Relaxed crystal structures

AgFeSeO4 (Imma), relaxed in r2SCAN+U+rVV10:
{"group": "Imma", "cell": {"a": 6.147, "b": 7.004, "c": 8.182}, "sites": [["Ag", "4a", 0, 0, 0], ["Fe", "4c", 0.25, 0.25, 0.25], ["Se", "4e", 0, 0.25, 0.6503], ["O", "8h", 0, 0.0672, 0.259], ["O", "8i", 0.2157, 0.25, 0.526]]}

AgFeSeO4 (Pnma), relaxed in r2SCAN+U+rVV10:
{"group": "Pnma", "cell": {"a": 6.296, "b": 6.246, "c": 9.022}, "sites": [["Ag", "4c", 0.0073, 0.25, 0.6522], ["Fe", "4a", 0, 0, 0], ["Se", "4c", 0.0611, 0.25, 0.3182], ["O", "4c", 0.1424, 0.25, 0.934], ["O", "4c", 0.7704, 0.25, 0.0523], ["O", "8d", 0.135, 0.0383, 0.2108]]}

AgFeSeO4 (P21), relaxed in r2SCAN+U+rVV10:
{"group": "P2_1", "cell": {"a": 5.192, "b": 5.536, "c": 6.921, "beta": 98.15}, "sites": [["Ag", "2a", -0.0212, 0.375, 0.4083], ["Fe", "2a", 0.8756, -0.0073, 0.0825], ["Se", "2a", 0.5357, 0.1997, 0.6983], ["O", "2a", 1.0272, 0.2967, 0.1116], ["O", "2a", 0.5401, 0.1085, 0.9293], ["O", "2a", 0.8361, 0.335, 0.6976], ["O", "2a", 0.3285, 0.4429, 0.6941]]}

AgFeSeO4 (P1), relaxed in r2SCAN+U+rVV10:
{"group": "P1", "cell": {"a": 5.151, "b": 5.139, "c": 23.631, "alpha": 91.99, "beta": 85.89, "gamma": 120.08}, "sites": [["Fe", "1a", 0.667, 0, 0], ["Fe", "1a", 0.0068, 0.6617, -0.0018], ["Fe", "1a", 0.3449, 0.3388, -0.0012], ["Fe", "1a", 0.9762, -0.0021, 0.1009], ["Fe", "1a", 0.5604, 0.3263, 0.3411], ["Fe", "1a", 0.1449, 0.6542, 0.583], ["Ag", "1a", 0.0529, -0.0053, 0.8649], ["Ag", "1a", 0.3855, 0.6597, 0.8663], ["Ag", "1a", 0.7158, 0.326, 0.8665], ["Ag", "1a", 0.2687, 0.6626, 0.2201], ["Ag", "1a", 0.8525, -0.0098, 0.4621], ["Ag", "1a", 0.4396, 0.3203, 0.7019], ["Se", "1a", 0.6172, 0.3298, 0.1759], ["Se", "1a", 0.9195, -0.0054, 0.2639], ["Se", "1a", 0.2014, 0.6582, 0.4182], ["Se", "1a", 0.5037, 0.3222, 0.5058], ["Se", "1a", 0.7857, -0.0134, 0.6607], ["Se", "1a", 0.0901, 0.6508, 0.7471], ["O", "1a", 0.3013, -0.0024, 0.0449], ["O", "1a", 0.9933, 0.309, 0.0447], ["O", "1a", 0.6832, 0.6906, 0.0446], ["O", "1a", 0.0211, 0.0016, 0.9528], ["O", "1a", 0.3558, 0.6679, 0.9554], ["O", "1a", 0.6859, 0.3315, 0.9556], ["O", "1a", 0.3082, 0.305, 0.1477], ["O", "1a", 0.6519, 0.0375, 0.1471], ["O", "1a", 0.919, 0.6495, 0.1475], ["O", "1a", 0.2321, 0.0273, 0.2919], ["O", "1a", 0.8778, 0.2832, 0.2924], ["O", "1a", 0.6222, 0.6721, 0.2923], ["O", "1a", 0.8887, 0.6256, 0.3902], ["O", "1a", 0.2427, 0.3692, 0.3898], ["O", "1a", 0.4989, 0.9804, 0.3897], ["O", "1a", 0.8163, 0.3551, 0.5339], ["O", "1a", 0.4623, 0.6109, 0.5343], ["O", "1a", 0.2064, 0.0001, 0.5343], ["O", "1a", 0.4737, 0.9511, 0.632], ["O", "1a", 0.8301, 0.6997, 0.6321], ["O", "1a", 0.0812, 0.3081, 0.6317], ["O", "1a", 0.3724, 0.6369, 0.7777], ["O", "1a", 0.0963, 0.961, 0.7766], ["O", "1a", 0.772, 0.3595, 0.7778]]}

AgFe(SeO3)2 (R-3), relaxed in r2SCAN+U+rVV10:
{"group": "R-3", "cell": {"a": 5.047, "c": 17.518}, "sites": [["Fe", "3a", 0, 0, 0], ["Ag", "3b", 0, 0, 0.5], ["Se", "6c", 0, 0, 0.2281], ["O", "18f", 0.3436, 0.3073, 0.0667]]}

AgFeSeO4 (P-1), relaxed in r2SCAN+U+rVV10:
{"group": "P-1", "cell": {"a": 3.62, "b": 6.34, "c": 8.164, "alpha": 83.32, "beta": 89.66, "gamma": 87.11}, "sites": [["Ag", "2i", 0.2919, 0.8848, 0.377], ["Fe", "2i", 0.2285, 0.1888, 0.9524], ["Se", "2i", 0.0852, 0.4052, 0.3079], ["O", "2i", 0.2626, 0.904, 0.094], ["O", "2i", 0.2335, 0.3781, 0.1141], ["O", "2i", 0.811, 0.1939, 0.351], ["O", "2i", 0.7738, 0.6218, 0.2639]]}

AgFeSeO4 (P21/c), relaxed in r2SCAN+U+rVV10:
{"group": "P2_1/c", "cell": {"a": 3.903, "b": 7.841, "c": 11.583, "beta": 88.05}, "sites": [["Ag", "4e", 0.2685, 0.9292, 0.4255], ["Fe", "4e", 0.2439, 0.1023, 0.0554], ["Se", "4e", 0.0502, 0.7504, 0.206], ["O", "4e", 0.2614, 0.89, 0.96], ["O", "4e", 0.1947, 0.9532, 0.1959], ["O", "4e", 0.7681, 0.7249, 0.0939], ["O", "4e", 0.7775, 0.7909, 0.3259]]}

AgFeSeO4 (Pca21), relaxed in r2SCAN+U+rVV10:
{"group": "Pca2_1", "cell": {"a": 6.611, "b": 9.745, "c": 5.842}, "sites": [["Ag", "4a", 0.0964, 0.1385, 0], ["Fe", "4a", 0.1067, 0.4956, 0.2611], ["Se", "4a", 0.0801, 0.7959, 0.0016], ["O", "4a", 0.0615, 0.7, 0.2486], ["O", "4a", 0.0672, 0.0709, 0.5818], ["O", "4a", 0.0813, 0.2908, 0.3171], ["O", "4a", 0.1547, 0.5115, 0.5885]]}

AgFeSeO4 (P212121), relaxed in r2SCAN+U+rVV10:
{"group": "P2_12_12_1", "cell": {"a": 3.878, "b": 8.611, "c": 10.809}, "sites": [["Ag", "4a", 0.5295, 0.2933, 0.4029], ["Fe", "4a", 0.2183, 0.358, 0.0449], ["Se", "4a", 0.0486, 0.0598, 0.2305], ["O", "4a", 0.214, 0.1498, 0.9691], ["O", "4a", 0.1434, 0.2519, 0.2202], ["O", "4a", 0.7247, 0.0289, 0.1237], ["O", "4a", 0.7999, 0.0701, 0.3654]]}

AgFeSeO4 (P-1), relaxed in r2SCAN+U+rVV10:
{"group": "P-1", "cell": {"a": 7.243, "b": 7.534, "c": 11.634, "alpha": 94.28, "beta": 96.84, "gamma": 109.66}, "sites": [["Ag", "2i", 0.008, 0.2061, 0.2745], ["Ag", "2i", 0.3737, 0.5401, 0.1096], ["Ag", "2i", 0.4734, 0.2018, 0.087], ["Fe", "2i", 0.049, 0.6695, 0.4408], ["Fe", "2i", 0.2261, 0.0947, 0.5468], ["Fe", "2i", 0.4415, 0.5834, 0.5969], ["Se", "2i", 0.1188, 0.812, 0.9994], ["Se", "2i", 0.1598, 0.3574, 0.7957], ["Se", "2i", 0.3803, 0.9592, 0.2981], ["O", "2i", 0.0094, 0.5535, 0.269], ["O", "2i", 0.0101, 0.1552, 0.4562], ["O", "2i", 0.0897, 0.2494, 0.1], ["O", "2i", 0.1053, 0.1819, 0.6821], ["O", "2i", 0.1845, 0.5548, 0.5429], ["O", "2i", 0.2089, 0.6295, 0.9717], ["O", "2i", 0.2799, 0.9843, 0.9379], ["O", "2i", 0.2929, 0.9106, 0.4286], ["O", "2i", 0.3769, 0.0021, 0.671], ["O", "2i", 0.3811, 0.1858, 0.294], ["O", "2i", 0.3905, 0.502, 0.7672], ["O", "2i", 0.4349, 0.3314, 0.5371]]}

AgFeSeO4 (P21/c), relaxed in r2SCAN+U+rVV10:
{"group": "P2_1/c", "cell": {"a": 10.59, "b": 4.933, "c": 7.165, "beta": 112.67}, "sites": [["Ag", "4e", 0.429, 0.2465, 0.4801], ["Fe", "4e", 0.0586, 0.2321, 0.1386], ["Se", "4e", 0.2624, 0.8087, 0.0771], ["O", "4e", 0.9471, 0.9164, 0.1315], ["O", "4e", 0.2453, 0.0383, 0.2523], ["O", "4e", 0.1314, 0.5879, 0.0512], ["O", "4e", 0.4014, 0.6242, 0.2276]]}

NaFeO(SeO3) (P21/c), relaxed in r2SCAN+U+rVV10:
{"group": "P2_1/c", "cell": {"a": 10.53, "b": 4.993, "c": 7.179, "beta": 113.41}, "sites": [["Na", "4e", 0.3981, 0.2589, 0.5165], ["Fe", "4e", 0.0587, 0.2235, 0.1424], ["Se", "4e", 0.2685, 0.7789, 0.1027], ["O", "4e", 0.9435, 0.9153, 0.1282], ["O", "4e", 0.2491, 0.0218, 0.2636], ["O", "4e", 0.1274, 0.5796, 0.0531], ["O", "4e", 0.397, 0.5808, 0.2604]]}

NaFeO(SeO3) (P212121), relaxed in r2SCAN+U+rVV10:
{"group": "P2_12_12_1", "cell": {"a": 4.007, "b": 8.998, "c": 9.836}, "sites": [["Na", "4a", 0.5776, 0.3401, 0.3712], ["Fe", "4a", 0.1634, 0.3608, 0.0348], ["Se", "4a", 0.028, 0.0966, 0.2491], ["O", "4a", 0.1581, 0.1497, 0.9805], ["O", "4a", 0.0961, 0.2855, 0.2433], ["O", "4a", 0.6668, 0.0741, 0.1606], ["O", "4a", 0.8574, 0.0876, 0.4106]]}

AgFeSeO4 (Pbca), relaxed in r2SCAN+U+rVV10:
{"group": "Pbca", "cell": {"a": 19.406, "b": 4.928, "c": 7.128}, "sites": [["Ag", "8c", 0.2145, 0.2809, 0.2386], ["Fe", "8c", 0.0301, 0.2313, 0.1044], ["Se", "8c", 0.1317, 0.8099, 0.9232], ["O", "8c", 0.9736, 0.9165, 0.162], ["O", "8c", 0.1241, 0.0362, 0.1114], ["O", "8c", 0.0665, 0.587, 0.9759], ["O", "8c", 0.2033, 0.6282, 0.9885]]}

AgFeSeO4 (P21/c), relaxed in r2SCAN+U+rVV10:
{"group": "P2_1/c", "cell": {"a": 8.593, "b": 6.884, "c": 5.902, "beta": 87.41}, "sites": [["Ag", "4e", 0.3715, 0.4066, 0.3922], ["Fe", "4e", 0.0117, 0.1549, 0.1707], ["Se", "4e", 0.3029, -0.0634, 0.4503], ["O", "4e", 0.9233, 0.8949, 0.1627], ["O", "4e", 0.2373, 0.0773, 0.2333], ["O", "4e", 0.1355, 0.6893, 0.0213], ["O", "4e", 0.4159, 0.7722, 0.3091]]}

AgFeSeO4 (P-1), relaxed in r2SCAN+U+rVV10:
{"group": "P-1", "cell": {"a": 10.261, "b": 6.165, "c": 5.907, "alpha": 90, "beta": 93.2, "gamma": 88.66}, "sites": [["Ag", "2i", 0.3924, 0.4479, 0.3271], ["Ag", "2i", 0.3869, 1.0083, 0.7963], ["Fe", "1a", 0, 0, 0], ["Fe", "1c", 0, 0.5, 0], ["Fe", "2i", 0.0793, 0.2451, 0.5021], ["Se", "2i", 0.2782, 0.892, 0.2839], ["Se", "2i", 0.3036, 0.4201, 0.8211], ["O", "2i", 0.0024, 0.2571, 0.2188], ["O", "2i", 0.0045, 0.2492, 0.7779], ["O", "2i", 0.1988, 0.9924, 0.0448], ["O", "2i", 0.204, 0.5039, 1.0213], ["O", "2i", 0.1923, 0.9916, 0.5073], ["O", "2i", 0.2147, 0.4615, 0.5634], ["O", "2i", 0.4064, 0.0603, 0.302], ["O", "2i", 0.4112, 0.623, 0.8104]]}

AgFeSeO4 (Pbca), relaxed in r2SCAN+U+rVV10:
{"group": "Pbca", "cell": {"a": 5.154, "b": 6.974, "c": 19.83}, "sites": [["Ag", "8c", 0.1394, 0.2222, 0.2118], ["Fe", "8c", 0.2274, 0.5969, 0.0276], ["Se", "8c", 0.1639, 0.1848, 0.8722], ["O", "8c", 0.074, 0.0235, 0.9328], ["O", "8c", 0.0833, 0.6476, 0.123], ["O", "8c", 0.0681, 0.0719, 0.7998], ["O", "8c", 0.0854, 0.1664, 0.5206]]}

NaFeO(SeO3) (Pbca), relaxed in r2SCAN+U+rVV10:
{"group": "Pbca", "cell": {"a": 5.491, "b": 6.77, "c": 19.125}, "sites": [["Na", "8c", 0.1152, 0.3105, 0.1879], ["Fe", "8c", 0.2231, 0.5992, 0.0239], ["Se", "8c", 0.1241, 0.1756, 0.8633], ["O", "8c", 0.0674, 0.022, 0.9324], ["O", "8c", 0.0893, 0.6414, 0.1246], ["O", "8c", 0.0039, 0.0515, 0.7954], ["O", "8c", 0.0843, 0.1661, 0.5229]]}
